Relaxed structures: Fd-3m La2Hf2O7(110) on P-4m2 CdZnTe2(100) [zincblende (110)]

1 cell of La2Hf2O7(110) on 3 of CdZnTe2(100), with [1-10] along [011]; the film is strained by +2.9% and +1.1% in the plane and −1.3% along its normal. The learned potential PET-MAD placed the film on the substrate, for up to three pairs of terminations. DFT then relaxed up to 6 Å on each side of the interface, with the rest of the substrate held and the rest of the film rigid, and the same atoms of each slab alone.

The strained slab of Fd-3m La2Hf2O7(110) alone (20 Hf, 20 La and 70 O atoms), relaxed in r2SCAN+rVV10:
110
Lattice="4.4305 6.3806 0 -8.861 6.3806 0 0 0 33.6" pbc="T T F"
O -6.447 8.993 7.264
O -4.572 11.808 7.269
La -6.439 6.57 7.474
Hf -4.557 9.812 7.589
O -4.216 7.635 7.806
O -2.487 10.087 7.782
O -5.099 5.393 9.165
La 3.341 6.481 9.202
O -1.236 2.582 9.278
La 1.089 3.295 9.271
O 1.219 5.599 9.318
O -7.608 7.215 9.27
Hf -3.455 6.708 9.439
O -1.705 7.748 9.432
Hf -1.347 9.781 9.402
O -5.124 10.176 9.392
O -2.438 5.361 10.625
O 0.237 9.227 10.608
La -0.05 6.574 10.905
O -4.331 7.609 10.93
O -2.472 10.298 10.906
Hf -2.162 3.256 10.973
La -6.77 6.582 11.287
Hf -4.525 9.766 11.309
O -0.243 3.858 11.516
O 2.331 7.618 11.535
O -6.48 9.206 11.53
O -4.673 11.806 11.531
O 0.664 1.233 13.039
Hf 1.04 3.369 13.047
O -2.94 3.828 12.989
Hf 3.237 6.538 13.045
O -1.12 7.308 12.987
O 1.523 5.385 13.107
O -5.525 5.663 13.064
La -3.29 6.397 13.065
O -3.705 9.192 13.062
La -1.075 9.675 13.078
O -0.24 3.833 14.578
O 2.381 7.616 14.574
O -6.473 9.196 14.576
O -4.664 11.797 14.575
Hf -2.246 3.324 14.914
La -6.681 6.515 14.912
La -0.035 6.515 14.914
Hf -4.465 9.707 14.913
O -2.448 5.416 15.254
O -4.264 7.614 15.251
O 0.175 9.201 15.253
O -2.455 10.214 15.251
O -1.532 2.808 16.787
La 1.075 3.324 16.787
O -5.166 5.421 16.792
O 1.086 5.697 16.788
Hf -3.358 6.517 16.787
La 3.289 6.514 16.788
O -7.798 7.335 16.787
O -1.548 7.613 16.785
Hf -1.141 9.706 16.788
O -5.178 10.221 16.788
O -2.449 5.417 18.323
O -4.265 7.616 18.322
O 0.173 9.196 18.324
O -2.455 10.214 18.326
Hf -2.25 3.326 18.661
La -6.681 6.515 18.662
La -0.035 6.515 18.66
Hf -4.462 9.705 18.662
O -0.24 3.833 18.999
O 2.381 7.614 18.999
O -6.471 9.201 19.001
O -4.663 11.797 19.002
O 0.667 1.232 20.533
Hf 1.074 3.326 20.535
O -2.963 3.841 20.536
O 1.479 5.421 20.539
O -5.56 5.697 20.536
La -3.357 6.514 20.535
Hf 3.288 6.517 20.534
O -1.153 7.335 20.535
O -3.748 9.188 20.535
La -1.141 9.705 20.535
O 2.367 7.625 22.027
O -6.473 9.172 22.05
O -4.644 11.805 22.047
O -0.234 3.822 22.055
La -6.792 6.587 22.315
Hf -4.536 9.767 22.312
Hf -2.183 3.266 22.546
La -0.026 6.552 22.595
O -4.32 7.616 22.665
O -2.478 10.286 22.683
O -2.432 5.375 22.916
O 0.217 9.225 22.914
O 1.212 5.608 24.219
Hf -3.438 6.699 24.152
O -1.685 7.735 24.154
Hf -1.345 9.767 24.19
O -5.155 10.194 24.196
O -1.266 2.604 24.283
La 1.028 3.314 24.312
O -7.609 7.224 24.323
O -5.075 5.373 24.428
La 3.309 6.52 24.401
O -4.234 7.645 25.763
O -2.518 10.078 25.785
Hf -4.577 9.831 25.999
La -6.424 6.617 26.113
O -6.465 8.991 26.329
O -4.625 11.823 26.325

The interface (15 Cd, 20 Hf, 20 La, 70 O, 30 Te and 15 Zn atoms), relaxed in r2SCAN+rVV10:
170
Lattice="4.4305 6.3806 0 -8.861 6.3806 0 0 0 56" pbc="T T F"
Te -0.002 1.645 7.436
Te -4.432 8.025 7.436
Te -0.002 8.025 7.436
Zn -2.219 2.778 8.225
Zn -6.649 9.159 8.225
Zn -2.218 9.159 8.225
Cd 0.002 0.088 9.78
Cd -4.429 6.468 9.78
Cd 0.001 6.468 9.78
Te -2.216 4.718 9.95
Te 2.215 4.718 9.95
Te -2.216 11.098 9.95
Te 0 1.727 12.105
Zn -2.215 3.19 12.105
Zn 2.215 3.19 12.105
Te -4.431 8.108 12.105
Te 0 8.108 12.105
Zn -2.215 9.571 12.105
Cd 0 0 14.32
Te -2.215 4.653 14.32
Te 2.215 4.653 14.32
Cd -4.43 6.381 14.32
Cd 0 6.381 14.32
Te -2.215 11.034 14.32
Te 0 1.727 16.535
Zn -2.215 3.19 16.535
Zn 2.215 3.19 16.535
Te -4.431 8.108 16.535
Te 0 8.108 16.535
Zn -2.215 9.571 16.535
Cd 0 0 18.751
Te -2.215 4.653 18.751
Te 2.215 4.653 18.751
Cd -4.43 6.381 18.751
Cd 0 6.381 18.751
Te -2.215 11.034 18.751
Te 0 1.727 20.966
Zn -2.215 3.19 20.966
Zn 2.215 3.19 20.966
Te -4.431 8.108 20.966
Te 0 8.108 20.966
Zn -2.215 9.571 20.966
Te -2.229 11.085 23.066
Te 2.239 4.612 23.192
Te -2.243 4.681 23.199
Cd 0.029 6.349 23.154
Cd -4.441 6.442 23.249
Cd 4.392 6.39 23.175
Zn -2.29 9.519 25.143
Te -0.002 1.82 25.305
Te -0.019 8.156 25.33
Zn -2.213 3.277 25.466
Zn -6.595 9.58 25.459
Te -4.427 8.002 25.609
Cd -0.195 6.013 27.013
Cd 4.246 6.352 27.294
Te -2.318 10.996 27.256
Te 2.113 4.652 27.608
Cd -4.316 5.953 27.705
Te -2.139 4.306 27.898
O -8.746 6.459 29.451
O -6.528 8.583 29.689
La -4.322 9.382 29.687
O -4.56 6.779 29.84
Hf -6.809 6.583 29.891
O -2.235 10.943 30.394
O -2.779 8.384 31.318
La 1.125 3.326 31.459
La 3.302 6.494 31.531
O -5.338 10.408 31.494
O -0.974 2.414 31.633
O -3.945 4.429 31.628
O 0.961 5.766 31.555
Hf -3.505 6.428 31.628
O -7.383 6.98 31.696
Hf -1.297 9.816 31.747
O -1.992 5.926 32.867
O -0.252 8.508 32.996
O -4.697 6.993 33.057
La -2.279 3.303 33.209
Hf 0.048 6.404 33.267
O -2.131 10.695 33.278
Hf -6.739 6.528 33.569
La -4.589 9.782 33.557
O 0.144 4.387 33.807
O 1.965 7.008 33.792
O -6.857 8.565 33.826
O -4.265 12.343 33.819
Hf 1.019 3.295 35.323
O -3.355 4.067 35.273
O 2.865 4.387 35.316
O -5.906 5.991 35.334
Hf 3.252 6.514 35.326
O -0.748 6.942 35.269
O -3.354 8.792 35.321
La -1.092 9.505 35.332
O -0.706 2.154 35.37
La -3.334 6.428 35.362
O 0.157 4.374 36.851
O 1.966 6.972 36.855
O -6.889 8.555 36.852
O -4.267 12.335 36.853
La -2.26 3.273 37.191
Hf -6.689 6.465 37.19
Hf -0.04 6.463 37.191
La -4.475 9.654 37.189
O -2.05 5.959 37.53
O -4.68 6.971 37.528
O -0.242 8.555 37.531
O -2.058 10.752 37.528
O -1.139 2.454 39.065
La 1.065 3.272 39.065
O -3.773 4.371 39.062
O 0.674 5.946 39.064
Hf -3.366 6.464 39.064
La 3.281 6.463 39.064
O -7.403 6.979 39.065
O -2.96 8.559 39.068
Hf -1.152 9.655 39.063
O -5.593 10.474 39.064
O -2.051 5.954 40.601
O -4.679 6.972 40.603
O -0.243 8.555 40.6
O -2.059 10.755 40.599
La -2.26 3.273 40.937
Hf -6.686 6.463 40.939
Hf -0.044 6.465 40.938
La -4.475 9.653 40.938
O 0.157 4.372 41.275
O 1.966 6.971 41.276
O -6.888 8.555 41.278
O -4.265 12.34 41.278
O -0.745 2.179 42.816
Hf 1.063 3.275 42.811
O -3.377 4.093 42.812
O 2.873 4.371 42.81
O -5.972 5.946 42.812
La -3.365 6.463 42.812
Hf 3.28 6.464 42.812
O -0.757 6.979 42.813
O -3.354 8.835 42.813
La -1.151 9.652 42.812
O 0.142 4.383 44.304
O 1.972 6.96 44.331
O -6.868 8.562 44.324
O -4.267 12.31 44.327
Hf -6.761 6.525 44.589
La -4.586 9.725 44.592
Hf 0.023 6.405 44.823
La -2.25 3.31 44.872
O -2.114 10.754 44.942
O -4.702 7.044 44.96
O -2.008 5.983 45.191
O -0.226 8.513 45.193
O -3.91 4.493 46.431
Hf -1.232 9.837 46.429
O -1.012 2.365 46.496
Hf -3.569 6.525 46.467
O -7.38 6.951 46.473
O 0.94 5.743 46.56
La 3.234 6.453 46.589
O -5.404 10.362 46.6
La 1.084 3.278 46.678
O -2.869 8.511 46.705
O -2.028 10.783 48.04
O -4.742 6.836 48.062
Hf -6.801 6.589 48.275
La -4.218 9.756 48.39
O -6.849 8.581 48.601
O -4.259 12.13 48.606
